Relaxed structures from a DFT study of interstitial H near the interface of SiO2 on Si(001) under 1.5% biaxial compression

They can include metastable forms and reference structures, such as a clean host or a free molecule. Learned potentials proposed many of the starting structures, and made any amorphous part.

A periodic cell (H7O69Si133, net moment 1 μB), relaxed in HSE06:
209
Lattice="10.7253 0 0 0 10.7253 0 0.5164 0.1638 30.357" pbc="T T T"
O 8.206 2.649 0.249
O 2.801 8.04 0.155
Si 4.375 4.026 0.616
Si 1.652 6.959 0.612
Si 3.915 9.155 0.624
Si 1.287 1.27 0.724
Si 7.163 1.497 0.784
Si 9.321 3.708 0.828
Si 7.357 7.235 0.8
Si 9.024 8.94 0.783
Si 2.802 5.294 1.86
Si 2.824 0.022 1.966
Si 8.231 5.413 2.001
Si 0.122 8.058 1.995
Si 5.512 8.063 1.977
Si 5.611 2.695 2.063
Si 8.202 10.659 2.142
Si 0.057 2.563 2.204
Si 4.178 6.625 3.29
Si 4.18 1.347 3.363
Si 1.492 4.006 3.36
Si 6.911 4.055 3.416
Si 9.598 6.669 3.418
Si 1.486 9.404 3.356
Si 6.755 9.397 3.453
Si 9.513 1.224 3.567
Si 2.833 2.677 4.747
Si 5.499 5.336 4.739
Si 2.837 8.003 4.672
Si 8.177 8.021 4.734
Si 8.189 2.672 4.812
Si 0.187 5.332 4.79
Si 0.203 10.657 4.839
Si 5.464 10.749 4.813
Si 4.168 4.016 6.138
Si 1.524 6.7 6.127
Si 6.846 6.665 6.107
Si 9.539 9.33 6.134
Si 4.123 9.357 6.116
Si 1.503 1.337 6.16
Si 6.822 1.355 6.172
Si 9.555 3.993 6.163
Si 5.468 7.978 7.445
Si 0.15 2.657 7.546
Si 5.502 2.697 7.535
Si 8.191 5.34 7.501
Si 2.838 5.362 7.522
Si 0.149 8.004 7.507
Si 2.809 10.694 7.52
Si 8.243 10.737 7.461
Si 7.053 9.151 8.64
Si 9.511 1.333 8.928
Si 4.096 1.392 8.857
Si 1.489 4.017 8.897
Si 6.849 4.03 8.906
Si 9.566 6.639 8.875
Si 4.161 6.707 8.92
Si 1.45 9.372 8.893
H 6.218 10.066 9.677
Si 8.227 7.96 10.217
Si 2.814 2.699 10.282
Si 8.163 2.689 10.3
Si 10.881 5.324 10.263
Si 5.511 5.366 10.28
Si 2.796 8.06 10.277
Si 10.852 10.711 10.283
Si 5.217 0.303 10.522
Si 1.48 1.34 11.639
Si 1.475 6.675 11.641
Si 6.85 6.718 11.64
Si 9.459 9.365 11.6
Si 4.173 4.032 11.662
Si 9.525 4.031 11.665
Si 4.052 9.439 11.709
Si 6.772 1.465 11.754
Si 10.77 7.975 12.95
Si 5.498 8.11 12.944
Si 8.068 10.676 12.949
Si 10.877 2.674 12.999
Si 2.861 5.381 13.031
Si 8.181 5.378 13.042
Si 2.755 10.774 13.115
Si 5.459 2.787 13.174
Si 9.429 1.302 14.223
Si 1.361 9.303 14.286
Si 1.532 3.998 14.376
Si 4.22 6.802 14.354
Si 6.765 9.387 14.42
Si 4.114 1.394 14.533
Si 6.848 4.147 14.516
Si 9.492 6.704 14.461
Si 10.689 10.602 15.566
Si 8.217 2.651 15.687
Si 10.918 5.333 15.721
Si 2.764 8.077 15.658
Si 5.686 5.72 15.837
Si 8.122 8.073 15.814
Si 5.465 10.742 15.842
Si 2.988 2.929 15.925
O 1.044 0.877 16.282
Si 9.929 3.624 16.927
Si 4.153 4.571 17.034
Si 1.75 6.492 17.027
Si 7.112 1.153 17.101
Si 3.901 9.505 17.081
Si 9.243 9.622 17.094
Si 0.787 2.001 17.42
O 2.303 2.586 17.431
Si 6.801 7.052 17.475
O 2.953 5.543 17.583
O 8.18 10.752 17.622
H 2.983 10.444 17.776
O 4.92 3.988 18.34
H 9.519 4.021 18.28
O 1.074 7.156 18.342
O 6.598 1.963 18.415
O 9.811 8.88 18.437
Si 5.253 8.427 18.608
O 10.969 1.241 18.738
Si 6.184 3.362 19.1
O 7.447 4.38 19.136
Si 10.475 7.577 19.139
O 9.446 6.323 19.15
Si 7.872 5.939 19.346
O 5.847 9.704 19.472
O 4.653 7.402 19.751
Si 10.699 1.252 20.325
O 5.713 3.096 20.603
O 10.925 8 20.629
O 9.123 1.183 20.728
O 0.586 2.621 20.88
O 7.622 6.253 20.933
O 0.676 10.642 20.919
O 4.497 0.798 20.985
Si 5.502 10.267 20.955
O 3.15 2.995 21.287
Si 4.46 7.538 21.359
Si 4.594 2.337 21.473
Si 10.77 9.301 21.568
O 6.869 10.76 21.631
O 2.947 7.135 21.731
Si 1.665 3.309 21.846
O 1.431 4.921 21.767
O 4.791 9.067 21.775
O 9.179 9.524 21.788
Si 8.435 0.231 21.853
O 5.432 6.569 22.198
Si 6.933 6.02 22.385
Si 2.25 6.002 22.639
O 6.914 4.466 22.846
O 5.117 2.479 23
O 0.775 9.079 22.976
O 8.651 0.858 23.318
O 1.404 2.696 23.313
O 3.392 5.159 23.41
O 7.644 6.854 23.577
Si 6.13 3.436 23.826
O 1.338 6.668 23.781
H 1.858 3.058 24.078
Si 0.665 8.064 24.217
O 9.866 7.756 24.56
O 7.136 2.505 24.664
Si 7.986 1.139 24.753
O 5.295 4.295 24.913
Si 3.857 5.012 24.938
Si 8.463 7.109 24.946
O 7.041 10.616 25.195
O 1.374 8.72 25.484
O 2.722 4.064 25.605
O 3.961 6.447 25.647
O 8.658 5.708 25.748
O 9.19 1.349 25.805
O 7.761 8.172 25.941
O 5.272 8.728 26.053
Si 6.745 9.393 26.217
H 2.856 10.565 26.344
O 0.743 2.591 26.479
Si 4.407 7.54 26.748
Si 2.097 9.383 26.76
Si 9.971 2.164 26.946
Si 2.02 3.462 26.925
Si 8.846 5.125 27.246
O 9.175 3.54 27.257
O 3.098 8.248 27.369
O 3.081 2.507 27.671
O 5.212 4.082 27.728
O 6.875 9.986 27.723
O 1.64 4.685 27.898
O 5.255 6.751 27.883
O 0.995 9.812 27.858
O 10.059 5.94 27.97
O 5.357 1.392 28.053
O 7.488 5.355 28.076
O 10.108 1.171 28.218
Si 4.528 2.741 28.337
Si 5.922 5.378 28.413
Si 6.11 0.174 28.813
Si 0.585 5.428 28.864
Si 10.81 10.609 28.916
O 1.369 6.61 29.627
O 9.74 9.58 29.564
O 5.05 9.982 29.619
H 7.601 7.157 29.725
O 7.151 0.842 29.837
O 4.391 3.024 29.924
O 10.742 4.363 29.925
O 5.709 5.263 30.023
H 2.335 2.416 30.136
O 0.952 0.36 30.187

A periodic cell (H7O69Si133, charge -1), relaxed in HSE06:
209
Lattice="10.7253 0 0 0 10.7253 0 0.5164 0.1638 30.357" pbc="T T T"
O 2.791 8.063 0.164
O 8.197 2.671 0.259
Si 4.372 4.044 0.635
Si 1.645 6.98 0.632
Si 3.901 9.178 0.648
Si 1.286 1.294 0.738
Si 7.154 1.524 0.808
Si 9.31 3.73 0.847
Si 7.351 7.261 0.811
Si 9.018 8.962 0.798
Si 2.798 5.314 1.874
Si 2.805 0.042 1.996
Si 8.221 5.44 2.016
Si 0.112 8.079 2.014
Si 5.507 8.088 1.992
Si 5.605 2.728 2.094
Si 0.049 2.579 2.215
Si 8.191 10.678 2.156
Si 4.172 6.652 3.306
Si 4.174 1.368 3.381
Si 1.485 4.025 3.37
Si 6.899 4.105 3.446
Si 9.589 6.691 3.439
Si 1.455 9.429 3.389
Si 6.745 9.421 3.475
Si 9.498 1.247 3.58
Si 2.829 8.031 4.681
Si 5.449 0.042 4.836
Si 2.829 2.701 4.761
Si 8.182 2.703 4.817
Si 0.178 5.344 4.804
Si 5.498 5.397 4.785
Si 8.166 8.042 4.756
Si 0.163 10.68 4.882
Si 1.525 6.717 6.124
Si 4.12 9.358 6.142
Si 1.497 1.357 6.171
Si 6.82 1.386 6.174
Si 4.167 4.041 6.152
Si 9.54 4.014 6.18
Si 6.845 6.727 6.173
Si 9.496 9.35 6.19
Si 5.497 2.715 7.548
Si 2.839 5.388 7.534
Si 8.19 5.374 7.535
Si 0.167 8.022 7.51
Si 5.501 8.067 7.542
Si 2.808 10.716 7.526
Si 8.174 10.763 7.523
Si 0.148 2.675 7.551
Si 9.524 1.336 8.931
Si 4.136 1.363 8.879
Si 1.506 4.015 8.896
Si 6.857 4.039 8.921
Si 4.174 6.723 8.93
Si 9.606 6.652 8.871
Si 1.453 9.39 8.904
Si 6.787 9.483 8.883
H 7.005 6.882 8.988
Si 7.971 7.835 10.018
Si 5.463 0.078 10.269
Si 2.815 2.669 10.276
Si 8.17 2.679 10.3
Si 0.18 5.332 10.269
Si 5.514 5.367 10.292
Si 2.797 8.057 10.28
Si 10.804 10.661 10.303
Si 9.358 9.23 11.503
Si 1.467 1.304 11.617
Si 4.175 4.012 11.649
Si 4.137 9.442 11.63
Si 6.782 1.377 11.688
Si 9.542 4.025 11.654
Si 1.488 6.67 11.656
Si 6.839 6.68 11.695
Si 10.751 7.975 12.916
Si 8.104 10.63 12.91
Si 10.889 2.654 12.985
Si 2.873 5.358 13.03
Si 5.496 8.096 12.955
Si 5.469 2.727 13.12
Si 8.204 5.356 13.053
Si 2.801 10.751 13.057
Si 9.441 1.27 14.195
Si 1.389 9.283 14.233
Si 1.538 3.979 14.367
Si 4.221 6.784 14.356
Si 6.783 9.379 14.405
Si 4.127 1.368 14.513
Si 6.86 4.091 14.478
Si 9.516 6.691 14.457
Si 10.718 10.578 15.528
Si 2.758 8.058 15.65
Si 8.229 2.613 15.665
Si 10.931 5.315 15.719
Si 5.701 5.676 15.807
Si 8.127 8.048 15.8
Si 5.482 10.724 15.834
Si 2.996 2.906 15.905
O 1.053 0.841 16.292
Si 9.931 3.601 16.907
Si 4.17 4.54 17.011
Si 1.767 6.466 17.026
Si 7.137 1.125 17.092
Si 3.909 9.486 17.063
Si 9.266 9.591 17.059
Si 0.793 1.985 17.404
O 2.309 2.569 17.419
Si 6.804 7.021 17.455
O 2.983 5.525 17.574
O 8.214 10.727 17.608
H 3.004 10.424 17.78
O 4.938 3.95 18.318
H 9.52 3.989 18.265
O 6.639 1.937 18.42
O 1.098 7.107 18.363
O 9.85 8.859 18.408
Si 5.257 8.403 18.587
O 10.982 1.249 18.743
Si 6.204 3.338 19.084
O 7.459 4.366 19.145
Si 10.491 7.557 19.126
O 9.451 6.312 19.154
Si 7.875 5.93 19.335
O 5.855 9.678 19.462
O 4.653 7.389 19.746
Si 10.703 1.249 20.322
O 5.722 3.081 20.59
O 10.926 7.99 20.623
O 9.127 1.178 20.73
O 0.586 2.608 20.905
O 7.623 6.25 20.928
Si 5.506 10.253 20.935
O 0.676 10.635 20.916
O 4.501 0.788 20.972
O 3.156 2.987 21.283
Si 4.46 7.533 21.349
Si 4.603 2.327 21.458
Si 10.768 9.291 21.556
O 6.869 10.75 21.621
O 2.947 7.133 21.732
Si 8.434 0.223 21.846
O 1.437 4.912 21.774
O 4.79 9.062 21.766
O 9.177 9.516 21.781
Si 1.676 3.301 21.852
O 5.43 6.568 22.197
Si 6.934 6.023 22.377
Si 2.249 6.002 22.64
O 6.913 4.469 22.844
O 5.122 2.474 22.988
O 0.77 9.075 22.969
O 8.644 0.843 23.317
O 1.433 2.695 23.327
O 3.391 5.164 23.418
O 7.64 6.857 23.577
Si 6.128 3.435 23.817
O 1.331 6.668 23.779
H 1.878 3.077 24.087
Si 0.659 8.066 24.214
O 9.859 7.764 24.562
O 7.139 2.508 24.654
Si 7.99 1.144 24.753
O 5.29 4.286 24.909
Si 3.862 5.019 24.944
Si 8.455 7.118 24.948
O 7.044 10.629 25.216
O 1.371 8.725 25.478
O 2.72 4.085 25.62
O 3.98 6.457 25.645
O 9.201 1.368 25.792
O 8.652 5.72 25.752
O 7.753 8.183 25.944
O 5.269 8.746 26.069
Si 6.743 9.407 26.238
H 2.852 10.564 26.346
O 0.744 2.613 26.488
Si 4.407 7.55 26.755
Si 2.088 9.385 26.761
Si 9.97 2.179 26.947
Si 2.02 3.483 26.943
O 9.168 3.552 27.254
Si 8.844 5.139 27.252
O 3.086 8.246 27.365
O 3.081 2.525 27.681
O 5.213 4.096 27.733
O 6.868 9.998 27.744
O 0.982 9.819 27.849
O 1.639 4.703 27.916
O 5.253 6.763 27.89
O 10.061 5.952 27.968
O 5.354 1.405 28.055
O 7.487 5.37 28.08
O 10.101 1.179 28.211
Si 4.53 2.756 28.349
Si 5.922 5.39 28.426
Si 6.101 0.193 28.835
Si 0.58 5.447 28.882
Si 10.811 10.625 28.92
O 1.36 6.63 29.642
O 9.743 9.603 29.575
O 5.035 10.008 29.637
H 7.593 7.185 29.735
O 7.135 0.874 29.854
O 4.399 3.041 29.932
O 10.724 4.381 29.931
O 5.709 5.277 30.031
O 0.973 0.391 30.165
H 2.343 2.448 30.165

A periodic cell (H7O69Si133, net moment 1 μB), relaxed in HSE06:
209
Lattice="10.7253 0 0 0 10.7253 0 0.5164 0.1638 30.357" pbc="T T T"
O 2.79 8.06 0.166
O 8.196 2.67 0.26
Si 4.368 4.041 0.624
Si 1.642 6.977 0.622
Si 3.901 9.175 0.64
Si 1.279 1.287 0.729
Si 7.151 1.521 0.799
Si 9.31 3.729 0.84
Si 7.346 7.255 0.806
Si 9.013 8.958 0.787
Si 2.797 5.312 1.866
Si 2.803 0.039 1.986
Si 8.219 5.437 2.012
Si 0.108 8.077 2.003
Si 5.504 8.085 1.988
Si 5.603 2.728 2.085
Si 8.19 10.675 2.147
Si 0.049 2.579 2.209
Si 4.169 6.648 3.301
Si 4.172 1.368 3.369
Si 1.485 4.024 3.361
Si 6.895 4.101 3.442
Si 9.587 6.691 3.43
Si 1.452 9.427 3.378
Si 6.745 9.419 3.466
Si 9.497 1.245 3.57
Si 2.827 2.699 4.75
Si 2.82 8.025 4.673
Si 8.167 8.043 4.75
Si 5.451 0.045 4.823
Si 8.177 2.696 4.811
Si 0.18 5.347 4.793
Si 5.494 5.392 4.782
Si 0.165 10.68 4.87
Si 4.163 4.036 6.145
Si 1.52 6.713 6.128
Si 4.107 9.369 6.118
Si 1.496 1.357 6.16
Si 6.816 1.38 6.176
Si 9.547 4.008 6.16
Si 6.844 6.728 6.166
Si 9.499 9.35 6.177
Si 0.149 2.677 7.541
Si 5.494 2.716 7.544
Si 2.842 5.383 7.529
Si 8.202 5.358 7.512
Si 0.157 8.025 7.507
Si 5.48 8.083 7.515
Si 2.807 10.718 7.517
Si 8.183 10.755 7.517
Si 9.517 1.347 8.921
Si 4.142 1.355 8.872
Si 1.504 4.016 8.891
Si 6.857 4.043 8.915
Si 4.176 6.725 8.923
Si 9.59 6.654 8.873
Si 1.461 9.381 8.893
Si 6.792 9.469 8.878
H 7.088 7.104 9.103
Si 8.082 7.93 10.136
Si 5.461 0.064 10.272
Si 2.822 2.671 10.268
Si 8.17 2.686 10.3
Si 10.895 5.325 10.269
Si 5.516 5.368 10.296
Si 2.801 8.057 10.281
Si 10.836 10.694 10.273
Si 1.481 1.317 11.626
Si 4.172 4.01 11.65
Si 1.491 6.662 11.646
Si 9.441 9.324 11.578
Si 4.132 9.438 11.637
Si 6.773 1.384 11.678
Si 9.54 4.021 11.66
Si 6.849 6.685 11.699
Si 10.766 7.949 12.937
Si 8.073 10.651 12.934
Si 10.89 2.656 12.991
Si 2.871 5.355 13.031
Si 5.492 8.096 12.959
Si 5.465 2.727 13.122
Si 8.204 5.349 13.061
Si 2.804 10.752 13.063
Si 9.446 1.272 14.202
Si 1.393 9.286 14.24
Si 1.539 3.978 14.373
Si 4.224 6.775 14.358
Si 6.775 9.37 14.419
Si 4.126 1.369 14.519
Si 6.855 4.09 14.485
Si 9.507 6.684 14.472
Si 10.717 10.576 15.537
Si 2.761 8.052 15.649
Si 8.228 2.612 15.67
Si 10.93 5.31 15.727
Si 5.7 5.674 15.817
Si 8.125 8.048 15.813
Si 5.476 10.723 15.841
Si 2.995 2.903 15.913
O 1.055 0.851 16.278
Si 9.932 3.596 16.915
Si 4.169 4.538 17.023
Si 1.764 6.466 17.032
Si 7.132 1.125 17.097
Si 3.903 9.483 17.067
Si 9.268 9.593 17.072
Si 0.794 1.978 17.411
O 2.309 2.565 17.422
Si 6.802 7.02 17.465
O 2.979 5.524 17.573
O 8.211 10.728 17.604
H 2.988 10.423 17.765
O 4.938 3.951 18.325
H 9.51 3.988 18.267
O 6.634 1.941 18.415
O 1.095 7.116 18.358
O 9.846 8.858 18.414
Si 5.251 8.403 18.596
O 10.977 1.226 18.735
Si 6.205 3.338 19.094
O 7.46 4.365 19.138
O 9.452 6.31 19.148
Si 10.491 7.557 19.137
Si 7.879 5.926 19.346
O 5.846 9.684 19.455
O 4.649 7.386 19.745
Si 10.71 1.242 20.322
O 5.729 3.078 20.597
O 10.928 7.989 20.628
O 9.135 1.179 20.73
O 0.603 2.609 20.875
O 7.626 6.246 20.932
Si 5.506 10.255 20.938
O 0.684 10.631 20.915
O 4.503 0.789 20.973
O 3.164 2.994 21.28
Si 4.457 7.53 21.353
Si 4.605 2.327 21.466
Si 10.774 9.292 21.566
O 6.875 10.748 21.609
O 2.945 7.131 21.731
Si 8.438 0.224 21.849
Si 1.679 3.301 21.842
O 1.437 4.912 21.769
O 4.793 9.059 21.762
O 9.183 9.518 21.785
O 5.431 6.563 22.191
Si 6.933 6.019 22.384
Si 2.248 5.998 22.64
O 6.913 4.465 22.846
O 5.124 2.471 22.994
O 0.776 9.074 22.976
O 8.64 0.849 23.317
O 1.424 2.683 23.309
O 3.391 5.162 23.415
O 7.636 6.857 23.579
Si 6.128 3.434 23.824
O 1.33 6.664 23.779
H 1.864 3.057 24.075
Si 0.659 8.061 24.218
O 9.858 7.759 24.558
O 7.138 2.508 24.664
Si 7.986 1.142 24.755
O 5.29 4.289 24.912
Si 3.858 5.016 24.942
Si 8.454 7.116 24.949
O 7.04 10.624 25.211
O 1.365 8.715 25.488
O 2.719 4.077 25.615
O 3.969 6.452 25.649
O 9.195 1.358 25.799
O 8.648 5.717 25.753
O 7.755 8.181 25.947
O 5.268 8.74 26.063
Si 6.741 9.402 26.231
H 2.847 10.564 26.339
O 0.74 2.606 26.483
Si 4.405 7.548 26.753
Si 2.089 9.384 26.761
Si 9.967 2.175 26.945
Si 2.015 3.477 26.935
O 9.168 3.548 27.258
Si 8.84 5.134 27.25
O 3.091 8.25 27.371
O 3.074 2.52 27.682
O 5.206 4.094 27.735
O 6.865 9.994 27.74
O 1.634 4.697 27.91
O 5.252 6.762 27.889
O 0.989 9.819 27.859
O 10.053 5.95 27.972
O 5.35 1.404 28.056
O 7.484 5.363 28.084
O 10.102 1.181 28.217
Si 4.523 2.753 28.345
Si 5.918 5.389 28.42
Si 6.1 0.19 28.826
Si 0.578 5.444 28.873
Si 10.806 10.621 28.917
O 1.36 6.627 29.636
O 9.735 9.596 29.568
O 5.037 10.006 29.637
H 7.586 7.175 29.732
O 7.133 0.868 29.852
O 4.391 3.035 29.933
O 10.73 4.384 29.936
O 5.704 5.277 30.029
H 2.333 2.435 30.148
O 0.951 0.377 30.184
